Relaxed structures from a DFT study of these cases:
- an O vacancy with 2 N in place of 2 O beside it near the interface of amorphous Al2O3 on bixbyite In2O3(001)
- an O vacancy near the interface of amorphous Al2O3 on bixbyite In2O3(001)

They can include metastable forms and reference structures, such as a clean host or a free molecule. Learned potentials proposed many of the starting structures, and made any amorphous part.

A periodic cell (Al44In48N2O135, charge +1, net moment 1 μB), relaxed in HSE06:
229
Lattice="10.1571 0 0 0 10.1571 0 0 0 26.5713" pbc="T T T"
O 1.563 1.075 -0.001
O 9.57 3.189 0.024
O 6.496 3.932 0.244
O 1.972 4.519 0.198
O 3.855 9.405 0.368
In 2.633 7.739 0.979
In 0.116 4.926 1.06
In 0.211 9.816 1.118
In 7.881 2.656 1.198
In 2.711 2.808 1.227
In 5.327 5.406 1.214
In 7.633 7.718 1.168
In 5.255 0.514 1.302
O 9.307 1.222 2.137
O 1.182 6.418 2.148
O 6.322 9.059 2.139
O 4.191 4.025 2.245
O 3.999 6.768 2.303
O 1.708 9.143 2.445
O 8.764 4.136 2.505
O 6.774 6.314 2.509
O 9.075 8.644 2.49
O 3.643 1.331 2.562
O 6.482 1.69 2.665
O 1.369 3.632 2.659
In 2.652 5.237 3.325
In 7.824 0.11 3.361
In 9.984 2.689 3.708
In 0.483 7.749 3.677
In 5.511 7.746 3.668
In 4.909 2.678 3.776
In 2.655 0.16 4.014
In 7.788 5.227 4.064
O 1.349 1.718 4.848
O 6.436 3.687 4.838
O 9.1 6.815 4.82
O 4.006 8.727 4.758
O 8.744 1.284 4.888
O 3.655 4.147 4.918
O 1.732 6.365 4.888
O 6.78 9.189 4.868
O 6.319 6.446 5.234
O 1.249 9.124 5.227
O 4.092 1.344 5.292
O 9.201 4.047 5.278
In 0.151 0.516 6.239
In 2.685 2.726 6.241
In 7.769 2.714 6.242
In 5.215 4.919 6.246
In 0.15 5.605 6.239
In 2.673 7.796 6.226
In 7.75 7.795 6.223
In 5.231 9.984 6.216
O 6.334 1.384 7.204
O 1.27 4.079 7.214
O 4.104 6.468 7.215
O 9.171 9.149 7.192
O 1.709 1.317 7.591
O 6.793 4.155 7.575
O 8.728 6.393 7.572
O 6.412 8.777 7.637
O 3.644 9.232 7.551
O 9.11 1.755 7.654
O 4.022 3.7 7.683
O 1.332 6.845 7.655
In 7.747 0.204 8.421
In 2.686 5.286 8.44
In 0.48 2.75 8.76
In 5.575 2.752 8.789
In 4.864 7.837 8.761
In 9.947 7.83 8.764
In 2.686 0.217 9.102
In 7.758 5.291 9.105
O 4.018 1.787 9.933
O 9.106 3.716 9.883
O 6.417 6.887 9.884
O 1.328 8.82 9.878
O 6.796 1.348 9.968
O 1.691 4.195 9.977
O 3.638 6.443 9.981
O 8.722 9.264 9.953
O 1.245 1.422 10.344
O 6.362 4.129 10.334
O 9.172 6.496 10.339
O 4.102 9.215 10.323
In 5.211 0.592 11.329
In 2.654 2.761 11.301
In 7.778 2.782 11.313
In 0.109 4.946 11.3
In 5.259 5.699 11.299
In 7.737 7.843 11.31
In 2.683 7.893 11.284
In 0.116 10.062 11.292
O 4.109 4.147 12.142
O 1.225 6.509 12.315
O 6.322 9.212 12.259
O 9.19 1.45 12.391
O 1.683 9.257 12.634
O 6.419 1.855 12.687
O 1.328 3.733 12.725
O 8.714 4.239 12.658
O 6.767 6.444 12.711
O 4.031 6.994 12.724
O 9.111 8.825 12.654
O 3.604 1.418 12.787
In 2.705 5.375 13.351
In 7.734 0.184 13.46
In 4.812 2.89 13.774
In 0.407 7.794 13.797
In 10.005 2.829 13.918
In 5.533 7.865 13.934
In 2.574 0.151 14.203
In 7.814 5.36 14.27
O 3.666 4.275 14.778
O 8.922 7.017 14.894
O 6.991 9.004 14.933
O 4.354 9.497 14.882
O 1.166 1.499 15.069
O 8.796 1.016 15.197
O 2.135 6.396 15.182
N 6.063 2.03 15.274
O 6.071 6.059 15.403
O 1.163 8.979 15.387
N 8.881 3.859 15.52
Al 7.829 2.327 15.899
Al 4.932 0.629 15.968
Al 8.043 8.121 15.992
Al 0.08 0.212 16.059
Al 3.01 4.991 16.245
O 3.482 1.522 16.363
O 1.481 4 16.405
Al 1.69 7.338 16.634
Al 1.911 2.236 16.711
Al 10.037 4.806 16.79
O 9.189 9.128 16.891
Al 5.89 5.395 17.017
O 4.61 4.163 17.164
O 0.171 6.539 17.155
O 5.781 0.104 17.394
O 0.676 1.155 17.501
O 3.017 6.282 17.532
O 7.079 7.703 17.457
O 7.562 2.194 17.642
O 7.61 5.119 17.613
O 1.499 8.611 17.927
Al 9.925 8.322 18.305
Al 5.874 8.741 18.263
O 2.365 2.902 18.506
Al 8.052 3.647 18.523
O 9.798 4.088 18.495
Al 4.111 3.208 18.569
Al 6.615 1.04 18.715
O 5.623 6.174 18.667
Al 7.512 6.513 18.764
O 4.255 8.343 18.79
Al 3.834 6.507 19.183
Al 2.64 8.835 19.221
Al 0.798 0.849 19.256
O 4.976 1.804 19.379
O 9.029 7.263 19.39
Al 1.099 3.683 19.506
O 6.854 9.524 19.499
O 9.784 9.698 19.591
O 2.465 0.334 19.749
O 6.731 3.788 19.651
O 4.129 4.508 19.787
O 7.722 1.505 20.139
O 2.279 7.323 20.056
O 0.294 2.256 20.225
Al 5.777 5.212 20.397
O 7.313 6.075 20.564
Al 8.261 9.95 20.636
O 1.817 4.777 20.688
Al 3.95 1.019 20.773
Al 6.49 2.601 20.981
O 4.569 6.548 20.967
Al 8.644 7.025 21.12
Al 1.574 6.393 21.385
Al 3.608 4.146 21.529
Al 9.315 2.321 21.639
O 3.09 2.405 21.559
O 5.548 1.281 21.79
O 5.499 4.053 21.834
O 7.886 8.485 21.791
O 3.76 9.533 21.758
O 9.996 6.225 21.918
O 9.165 0.596 22.064
O 7.801 3.099 22.097
Al 4.074 7.758 22.13
O 0.226 3.418 22.587
O 2.432 7.298 22.683
O 1.486 0.943 22.987
Al 1.893 2.798 22.967
O 2.856 4.422 23.108
Al 2.938 10.144 23.196
Al 6.862 4.046 23.288
Al 9.97 5.009 23.344
Al 6.943 8.377 23.348
Al 10.154 0.08 23.431
Al 5.685 1.155 23.531
O 5.255 7.78 23.455
O 0.156 8.562 23.927
O 6.89 10.055 24.025
O 8.421 4.735 24.094
O 6.16 5.45 24.064
O 4.074 0.919 24.155
O 6.15 2.686 24.254
O 7.993 7.447 24.381
Al 1.794 7.615 24.449
O 0.904 5.862 24.451
O 2.56 9.253 24.609
O 1.674 3.02 24.72
O 9.469 1.034 24.813
Al 4.864 6.316 24.892
Al 2.448 4.786 25.035
Al 7.523 5.904 25.192
O 3.165 6.713 25.287
Al 7.917 0.347 25.436
Al 9.498 7.805 25.398
O 4.262 4.569 25.533
Al 0.452 2.193 25.647
Al 5.301 3.157 25.749
Al 3.192 0.391 25.774
O 6.083 6.701 26.246
O 0.922 8.046 26.306
O 8.635 9.143 26.335
O 4.195 1.92 26.482
O 8.819 6.361 26.49
O 6.908 1.162 26.555

A periodic cell (Al44In48N2O135), relaxed in HSE06:
229
Lattice="10.1571 0 0 0 10.1571 0 0 0 26.5713" pbc="T T T"
O 1.564 1.071 0.019
O 9.564 3.166 0.016
O 6.507 3.948 0.219
O 1.937 4.489 0.193
O 3.86 9.42 0.359
In 2.654 7.716 0.922
In 0.092 4.925 1.028
In 7.596 7.708 1.15
In 0.208 9.784 1.094
In 7.874 2.647 1.166
In 2.713 2.794 1.2
In 5.306 5.386 1.201
In 5.266 0.524 1.268
O 9.311 1.2 2.122
O 1.183 6.391 2.136
O 6.309 9.059 2.142
O 4.187 4.01 2.245
O 3.991 6.757 2.305
O 1.715 9.118 2.426
O 3.655 1.32 2.548
O 8.767 4.115 2.491
O 6.764 6.295 2.512
O 9.066 8.62 2.482
O 6.492 1.686 2.655
O 1.385 3.604 2.66
In 7.827 0.092 3.331
In 2.649 5.219 3.3
In 0.491 7.729 3.643
In 5.512 7.724 3.647
In 9.993 2.661 3.67
In 4.915 2.662 3.755
In 2.667 0.136 3.977
In 7.8 5.211 4.039
O 4.021 8.709 4.749
O 1.363 1.694 4.828
O 6.447 3.672 4.822
O 9.117 6.79 4.803
O 8.757 1.258 4.865
O 3.667 4.134 4.909
O 1.744 6.344 4.879
O 6.798 9.168 4.856
O 6.332 6.43 5.23
O 1.267 9.099 5.208
O 4.106 1.323 5.276
O 9.22 4.025 5.259
In 0.172 0.494 6.2
In 2.704 2.705 6.211
In 7.792 2.691 6.205
In 5.233 4.897 6.221
In 0.172 5.58 6.213
In 2.691 7.774 6.201
In 7.769 7.771 6.196
In 5.25 9.962 6.189
O 6.361 1.362 7.163
O 1.299 4.06 7.202
O 4.123 6.444 7.205
O 9.204 9.121 7.164
O 8.761 6.373 7.548
O 3.669 9.202 7.535
O 1.736 1.289 7.567
O 9.139 1.73 7.619
O 6.821 4.135 7.552
O 1.366 6.822 7.646
O 6.437 8.758 7.621
O 4.046 3.681 7.665
In 7.789 0.172 8.374
In 2.719 5.264 8.427
In 0.513 2.718 8.722
In 5.612 2.734 8.743
In 4.896 7.797 8.737
In 9.986 7.81 8.738
In 2.709 0.182 9.075
In 7.797 5.264 9.075
O 9.156 3.7 9.831
O 6.462 6.847 9.834
O 6.849 1.33 9.892
O 4.052 1.763 9.889
O 1.37 8.784 9.885
O 8.777 9.247 9.926
O 1.733 4.165 9.968
O 3.681 6.402 9.994
O 1.274 1.391 10.315
O 6.395 4.09 10.321
O 9.239 6.467 10.303
O 4.122 9.165 10.294
In 5.267 0.541 11.209
In 7.861 2.744 11.247
In 2.67 2.731 11.277
In 0.175 4.931 11.288
In 5.319 5.67 11.296
In 7.809 7.808 11.262
In 2.707 7.856 11.299
In 0.183 10.023 11.3
O 6.387 9.205 12.149
O 4.144 4.13 12.182
O 1.285 6.468 12.342
O 9.262 1.427 12.376
O 6.5 1.764 12.562
O 8.773 4.214 12.569
O 6.816 6.479 12.637
O 9.172 8.786 12.632
O 3.59 1.356 12.696
O 1.735 9.223 12.685
O 1.405 3.711 12.751
O 4.045 6.964 12.751
In 7.808 0.167 13.414
In 2.758 5.336 13.438
In 4.918 2.71 13.547
In 0.447 7.754 13.826
In 5.552 7.974 13.761
In 10.062 2.801 13.934
In 7.899 5.268 14.21
In 2.568 0.161 14.299
O 7.035 8.936 14.796
O 4.47 9.661 14.77
O 3.705 4.225 14.923
O 8.944 6.96 14.881
O 1.068 1.418 15.103
O 6.085 5.451 15.116
O 2.061 6.322 15.248
O 8.686 0.917 15.251
N 5.933 2.363 15.397
N 8.925 3.758 15.449
O 1.147 8.917 15.456
Al 5.304 4.097 15.824
Al 7.776 2.322 15.892
Al 8.036 8.092 15.918
Al 4.924 0.789 15.976
Al 0.002 0.14 16.128
O 3.333 1.418 16.309
Al 2.842 4.957 16.398
O 1.371 3.942 16.492
Al 1.623 7.302 16.721
Al 1.822 2.19 16.812
Al 9.824 4.751 16.928
O 9.125 9.018 16.945
O 6.889 7.62 17.188
O 4.358 4.086 17.262
O 0.097 6.506 17.278
O 5.741 0.089 17.351
O 7.953 4.965 17.513
O 0.607 1.065 17.564
O 2.946 6.271 17.618
O 7.566 2.151 17.659
O 1.389 8.544 18.023
Al 5.842 8.665 18.21
Al 7.364 6.357 18.315
Al 9.797 8.108 18.381
O 2.337 2.79 18.587
Al 8.088 3.566 18.6
O 9.848 3.928 18.621
Al 6.61 0.982 18.693
Al 4.051 3.185 18.703
O 4.235 8.268 18.78
O 5.849 6.322 19.133
Al 2.621 8.736 19.24
Al 0.741 0.677 19.312
Al 3.919 6.42 19.255
O 4.986 1.797 19.405
O 8.641 7.052 19.409
O 6.846 9.465 19.41
Al 1.1 3.541 19.635
O 6.827 3.859 19.745
O 9.717 9.505 19.652
O 2.448 0.238 19.773
O 4.144 4.546 19.798
O 7.686 1.435 20.133
O 2.304 7.259 20.118
O 0.296 2.086 20.313
Al 5.878 5.245 20.611
Al 8.186 9.849 20.649
Al 3.929 0.973 20.799
O 1.817 4.711 20.755
Al 6.468 2.55 20.985
O 4.465 6.405 21.18
Al 8.452 6.838 21.209
Al 1.562 6.353 21.424
O 3.068 2.396 21.542
Al 3.606 4.181 21.552
Al 9.285 2.23 21.692
O 7.257 5.689 21.668
O 5.525 1.201 21.78
O 5.426 3.922 21.842
O 7.757 8.408 21.768
O 3.735 9.481 21.798
O 9.988 6.215 21.905
O 9.116 0.494 22.086
O 7.772 2.971 22.137
Al 4.013 7.719 22.218
O 0.2 3.384 22.595
O 2.372 7.282 22.753
O 1.459 0.91 22.972
Al 1.877 2.773 22.953
Al 6.903 4.236 23.099
O 2.846 4.39 23.151
Al 2.919 10.129 23.214
Al 9.948 5 23.329
Al 10.141 0.025 23.433
Al 6.891 8.327 23.362
Al 5.691 1.186 23.525
O 5.191 7.754 23.554
O 0.119 8.515 23.95
O 6.858 10.027 24.027
O 8.423 4.738 24.109
O 4.067 0.904 24.152
O 6.148 2.723 24.208
O 6.106 5.397 24.174
O 7.941 7.424 24.423
O 0.9 5.82 24.47
Al 1.754 7.61 24.488
O 2.504 9.27 24.639
O 1.672 2.965 24.72
O 9.47 0.99 24.819
Al 4.843 6.359 24.933
Al 2.414 4.734 25.03
Al 7.5 5.846 25.217
Al 7.899 0.321 25.414
O 3.143 6.774 25.385
Al 9.45 7.777 25.406
Al 0.439 2.16 25.643
O 4.212 4.603 25.596
Al 5.312 3.216 25.67
Al 3.198 0.41 25.767
O 6.066 6.728 26.299
O 0.876 8.03 26.327
O 8.607 9.124 26.342
O 4.214 1.946 26.46
O 8.801 6.329 26.51
O 6.924 1.139 26.559

A periodic cell (Al44In48N2O135), relaxed in HSE06:
229
Lattice="10.1571 0 0 0 10.1571 0 0 0 26.5713" pbc="T T T"
O 1.546 1.056 0.019
O 9.545 3.155 0.003
O 6.478 3.945 0.201
O 1.908 4.445 0.161
O 3.849 9.418 0.36
In 2.654 7.708 0.91
In 0.087 4.918 1.022
In 7.589 7.709 1.147
In 0.199 9.772 1.09
In 7.86 2.647 1.153
In 2.704 2.79 1.201
In 5.316 5.393 1.222
In 5.256 0.527 1.263
O 9.309 1.204 2.119
O 1.185 6.39 2.131
O 6.308 9.068 2.142
O 4.179 4.018 2.235
O 3.994 6.768 2.317
O 1.716 9.126 2.426
O 8.758 4.12 2.483
O 6.766 6.308 2.517
O 9.063 8.624 2.479
O 3.656 1.333 2.551
O 6.487 1.7 2.647
O 1.383 3.618 2.658
In 7.833 0.112 3.328
In 2.647 5.236 3.303
In 0.504 7.748 3.64
In 9.99 2.678 3.667
In 5.511 7.751 3.654
In 4.925 2.688 3.753
In 2.666 0.161 3.98
In 7.817 5.24 4.042
O 1.372 1.731 4.833
O 6.457 3.707 4.822
O 9.127 6.826 4.806
O 4.03 8.752 4.756
O 8.76 1.293 4.87
O 3.681 4.173 4.904
O 1.758 6.383 4.88
O 6.803 9.209 4.859
O 6.35 6.472 5.23
O 1.273 9.136 5.215
O 4.117 1.365 5.278
O 9.237 4.064 5.256
In 0.186 0.542 6.213
In 7.809 2.739 6.213
In 2.719 2.752 6.213
In 5.247 4.948 6.219
In 0.188 5.624 6.217
In 2.706 7.824 6.209
In 7.784 7.823 6.199
In 5.266 10.017 6.195
O 6.374 1.423 7.184
O 1.32 4.113 7.203
O 4.15 6.509 7.209
O 9.21 9.18 7.173
O 3.687 9.266 7.547
O 1.756 1.347 7.576
O 9.161 1.789 7.633
O 6.849 4.2 7.552
O 8.781 6.434 7.551
O 1.383 6.874 7.647
O 6.458 8.824 7.625
O 4.071 3.742 7.658
In 7.793 0.248 8.394
In 2.75 5.329 8.424
In 0.546 2.78 8.738
In 10.007 7.877 8.734
In 5.645 2.819 8.756
In 4.914 7.89 8.753
In 2.75 0.27 9.092
In 7.821 5.338 9.081
O 9.186 3.767 9.841
O 6.487 6.944 9.848
O 6.874 1.426 9.937
O 4.082 1.871 9.892
O 1.385 8.864 9.866
O 8.794 9.329 9.93
O 1.775 4.241 9.961
O 3.708 6.498 9.99
O 1.329 1.475 10.336
O 6.437 4.193 10.324
O 9.257 6.546 10.31
O 4.155 9.286 10.332
In 5.265 0.733 11.298
In 2.753 2.838 11.307
In 7.879 2.841 11.279
In 0.211 4.995 11.266
In 5.351 5.773 11.309
In 2.726 7.936 11.269
In 7.826 7.904 11.265
In 0.193 10.115 11.273
O 4.187 4.263 12.161
O 6.416 9.367 12.153
O 1.305 6.543 12.33
O 9.311 1.51 12.403
O 8.83 4.291 12.577
O 9.185 8.876 12.63
O 1.741 9.309 12.632
O 6.537 1.951 12.669
O 1.397 3.761 12.704
O 6.813 6.622 12.668
O 3.726 1.527 12.751
O 4.043 7.112 12.777
In 7.836 0.28 13.422
In 2.777 5.395 13.411
In 5.534 8.184 13.704
In 5.052 3.05 13.798
In 0.442 7.811 13.796
In 0.022 2.818 13.967
In 2.639 0.244 14.132
In 7.95 5.298 14.152
O 3.52 4.102 14.805
O 6.057 4.976 14.808
O 8.906 7.005 14.846
O 7.024 9.042 14.811
O 4.433 9.81 14.882
O 8.896 0.883 15.225
O 1.307 1.45 15.179
O 2.098 6.312 15.237
O 1.178 8.903 15.418
N 9.006 3.742 15.506
N 6.111 2.295 15.59
Al 8.009 8.13 15.9
Al 7.944 2.191 15.954
Al 4.988 0.851 16.13
Al 0.11 0.052 16.151
Al 5.959 4.071 16.294
Al 3.007 4.902 16.312
O 1.496 3.907 16.513
Al 1.64 7.216 16.712
Al 10.07 4.659 16.826
O 3.589 1.644 16.863
Al 1.897 2.156 16.884
O 9.128 8.978 16.947
O 6.863 7.51 17.123
O 4.482 4.143 17.201
O 0.069 6.419 17.205
O 7.338 4.701 17.391
O 5.79 10.115 17.402
O 0.647 1.013 17.569
O 2.942 6.197 17.598
O 7.729 1.962 17.727
O 1.364 8.458 17.994
Al 7.285 6.237 18.262
Al 5.826 8.53 18.261
Al 9.773 8.036 18.366
Al 4.01 3.017 18.51
O 9.736 4.022 18.529
O 2.248 2.808 18.642
Al 8.039 3.476 18.559
Al 6.641 0.842 18.735
O 4.189 8.202 18.793
Al 3.85 6.318 19.239
O 5.819 6.332 19.156
Al 2.578 8.685 19.24
Al 0.702 0.649 19.324
O 8.606 6.893 19.332
O 5.011 1.735 19.416
O 6.876 9.319 19.434
Al 0.998 3.562 19.61
O 9.708 9.425 19.649
O 4.143 4.425 19.702
O 2.401 0.193 19.768
O 6.862 3.79 19.767
O 2.234 7.215 20.114
O 7.639 1.316 20.198
O 0.164 2.097 20.235
Al 5.828 5.154 20.578
O 1.771 4.691 20.711
Al 8.188 9.758 20.679
Al 3.898 0.93 20.787
Al 6.405 2.471 20.978
O 4.361 6.276 21.161
Al 8.409 6.742 21.175
Al 1.531 6.308 21.44
O 3.021 2.341 21.514
Al 3.558 4.128 21.472
Al 9.214 2.171 21.68
O 7.195 5.624 21.651
O 5.469 1.136 21.795
O 5.376 3.853 21.816
O 7.764 8.319 21.768
O 3.7 9.414 21.777
O 9.947 6.149 21.889
O 9.125 0.428 22.083
O 7.709 2.896 22.149
Al 3.979 7.647 22.188
O 0.155 3.323 22.564
O 2.343 7.243 22.76
O 1.451 0.858 22.95
Al 1.844 2.722 22.914
Al 6.858 4.187 23.086
O 2.783 4.348 23.087
Al 2.909 10.074 23.206
Al 9.921 4.94 23.321
Al 6.874 8.273 23.356
Al 10.144 10.136 23.44
Al 5.668 1.143 23.53
O 5.171 7.697 23.51
O 0.096 8.466 23.951
O 6.844 9.982 24.019
O 8.393 4.692 24.098
O 4.049 0.852 24.156
O 6.115 2.685 24.206
O 6.082 5.357 24.172
O 7.915 7.381 24.43
O 0.882 5.768 24.455
Al 1.734 7.579 24.499
O 2.462 9.251 24.645
O 1.641 2.918 24.685
O 9.459 0.956 24.815
Al 4.81 6.316 24.926
Al 2.373 4.665 24.986
Al 7.475 5.799 25.217
Al 7.882 0.293 25.405
O 3.133 6.784 25.405
Al 9.424 7.743 25.408
O 4.16 4.572 25.53
Al 0.418 2.137 25.639
Al 5.278 3.209 25.653
Al 3.174 0.393 25.761
O 6.037 6.702 26.291
O 0.85 7.999 26.331
O 8.588 9.099 26.336
O 4.194 1.938 26.453
O 8.779 6.299 26.512
O 6.92 1.122 26.555

A periodic cell (Al44In48N2O135, charge +3, net moment 1 μB), relaxed in HSE06:
229
Lattice="10.1571 0 0 0 10.1571 0 0 0 26.5713" pbc="T T T"
O 6.439 4.022 0.164
O 1.98 4.506 0.317
O 3.879 9.511 0.366
In 2.679 7.817 0.956
In 7.88 2.728 1.124
In 0.091 4.975 1.11
In 0.223 9.877 1.09
In 7.634 7.781 1.165
In 5.301 0.594 1.258
In 2.719 2.784 1.282
In 5.37 5.46 1.281
O 9.314 1.274 2.114
O 1.197 6.452 2.148
O 6.322 9.113 2.144
O 4.207 4.063 2.259
O 4.01 6.815 2.325
O 1.716 9.192 2.431
O 8.74 4.153 2.498
O 6.803 6.367 2.539
O 9.078 8.697 2.494
O 3.675 1.347 2.578
O 6.506 1.754 2.64
O 1.374 3.641 2.711
In 7.819 0.146 3.333
In 2.658 5.26 3.31
In 0.475 7.771 3.648
In 9.973 2.685 3.695
In 5.514 7.782 3.665
In 4.922 2.688 3.772
In 2.666 0.157 4.005
In 7.781 5.229 4.071
O 1.34 1.692 4.847
O 9.102 6.812 4.811
O 4.003 8.731 4.779
O 8.73 1.279 4.898
O 6.438 3.675 4.871
O 3.653 4.14 4.925
O 1.724 6.355 4.883
O 6.778 9.212 4.881
O 6.305 6.442 5.243
O 1.244 9.106 5.223
O 4.113 1.341 5.31
O 9.184 4.029 5.282
In 0.133 0.483 6.21
In 2.679 2.704 6.209
In 5.203 4.897 6.233
In 0.148 5.585 6.2
In 2.66 7.771 6.199
In 7.74 7.786 6.193
In 5.223 9.964 6.224
In 7.765 2.692 6.252
O 1.254 4.044 7.199
O 4.082 6.427 7.208
O 9.158 9.125 7.196
O 6.324 1.346 7.307
O 8.703 6.361 7.548
O 1.693 1.278 7.583
O 6.756 4.109 7.603
O 1.32 6.808 7.649
O 3.637 9.181 7.559
O 9.081 1.708 7.679
O 3.999 3.654 7.702
O 6.402 8.739 7.663
In 7.735 0.158 8.431
In 2.66 5.235 8.399
In 0.489 2.697 8.717
In 4.847 7.756 8.728
In 9.916 7.774 8.715
In 5.539 2.711 8.799
In 2.658 0.146 9.061
In 7.723 5.264 9.066
O 9.101 3.681 9.817
O 4.019 1.682 9.937
O 6.357 6.797 9.906
O 1.299 8.752 9.861
O 1.686 4.123 9.971
O 3.616 6.333 9.977
O 8.681 9.212 9.955
O 6.763 1.282 10.18
O 9.121 6.454 10.309
O 4.058 9.098 10.322
O 1.261 1.356 10.357
O 6.339 4.04 10.373
In 7.836 2.762 11.245
In 0.098 4.903 11.212
In 2.635 7.777 11.239
In 0.126 9.965 11.232
In 5.139 0.425 11.309
In 2.688 2.7 11.255
In 5.183 5.566 11.309
In 7.679 7.775 11.261
O 1.173 6.439 12.223
O 9.175 1.341 12.32
O 4.059 4.004 12.251
O 6.323 9.183 12.344
O 8.726 4.178 12.58
O 9.111 8.709 12.605
O 1.376 3.601 12.731
O 6.727 6.375 12.707
O 3.953 6.867 12.708
O 1.644 9.142 12.663
O 3.761 1.263 12.835
O 6.732 1.853 13.322
In 2.58 5.316 13.34
In 7.862 10.15 13.469
In 10.045 2.641 13.777
In 0.344 7.68 13.804
In 5.477 7.574 13.989
In 4.409 2.84 14.134
In 7.836 5.326 14.242
In 2.628 10.127 14.182
N 6.475 2.407 14.518
O 3.806 4.653 14.815
O 8.681 7.214 14.87
O 1.284 6.1 15.012
O 4.152 8.93 14.96
O 1.24 1.312 15.07
O 6.692 9.337 15.102
O 8.878 0.916 15.208
N 9.072 3.82 15.331
O 6.2 6 15.444
O 1.154 8.774 15.508
O 3.777 1.342 15.802
Al 7.984 2.348 15.797
Al 5.071 10.107 15.876
Al 0.344 4.83 16
Al 7.856 8.283 16.018
Al 0.133 0.074 16.112
O 1.776 3.786 16.269
Al 3.33 4.804 16.474
Al 2.076 2.034 16.653
Al 1.552 7.249 16.677
O 9.104 9.092 16.981
O 4.675 4.006 17.245
Al 6.412 5.942 17.243
O 0.201 6.133 17.211
O 2.993 6.32 17.292
O 6.828 7.687 17.27
O 7.345 2.16 17.428
O 0.845 0.966 17.511
O 5.633 10.094 17.488
O 7.892 5.167 17.757
O 1.293 8.38 18.113
O 2.437 2.721 18.428
Al 7.871 3.535 18.437
O 9.647 3.709 18.442
Al 5.849 8.515 18.462
Al 9.713 8.455 18.53
Al 6.529 0.957 18.663
Al 4.164 3.225 18.69
Al 9.613 5.556 18.702
O 5.64 6.221 18.836
O 4.168 8.26 18.83
Al 0.859 0.772 19.32
Al 1.042 3.516 19.316
Al 3.898 6.446 19.339
Al 2.561 8.668 19.319
O 4.957 1.765 19.408
O 9.118 7.1 19.511
O 6.864 9.488 19.515
O 6.601 3.834 19.605
O 9.707 9.763 19.688
O 2.471 0.199 19.789
O 3.789 4.574 19.785
O 0.858 5.14 19.898
O 7.695 1.548 19.982
O 2.41 7.164 20.206
O 0.437 2.176 20.3
Al 6.052 5.395 20.492
Al 8.171 9.989 20.72
Al 3.998 0.937 20.81
Al 6.487 2.6 20.934
O 4.724 6.561 21.07
Al 8.645 6.952 21.288
O 7.456 5.743 21.442
Al 3.798 4.077 21.49
Al 1.597 6.159 21.458
O 3.178 2.387 21.599
Al 9.31 2.35 21.616
O 5.616 1.238 21.761
O 5.506 4.043 21.786
O 7.855 8.488 21.796
O 3.78 9.533 21.805
O 7.785 3.063 22.037
O 9.117 0.64 22.074
O 10.075 6.289 22.094
Al 4.064 7.747 22.19
O 2.387 4.688 22.264
O 0.139 3.46 22.562
Al 1.798 2.865 22.797
O 2.457 7.31 22.775
O 1.479 1.008 22.961
Al 2.948 0.054 23.213
Al 6.963 4.223 23.152
Al 10.151 0.132 23.432
Al 9.994 5.051 23.421
Al 6.937 8.379 23.384
Al 5.746 1.218 23.521
O 5.229 7.811 23.547
O 0.152 8.623 23.952
O 6.922 10.086 24.023
O 4.119 0.979 24.139
O 6.174 5.487 24.102
O 6.181 2.786 24.163
O 8.454 4.752 24.153
O 7.994 7.468 24.425
Al 1.806 7.708 24.474
O 1.714 3.242 24.562
O 0.945 5.903 24.556
O 2.548 9.355 24.637
O 9.513 1.121 24.806
Al 4.864 6.403 24.885
O 4.135 4.613 25.205
Al 7.52 5.905 25.234
Al 2.366 4.939 25.256
Al 7.956 0.412 25.414
Al 9.491 7.861 25.419
O 3.158 6.822 25.463
Al 0.516 2.331 25.571
Al 5.261 3.286 25.6
Al 3.238 0.497 25.762
O 6.056 6.734 26.283
O 0.907 8.14 26.342
O 8.637 9.209 26.339
O 1.615 1.223 26.519
O 6.947 1.225 26.531
O 4.225 2.035 26.454
O 8.819 6.405 26.531
O 9.608 3.277 26.562
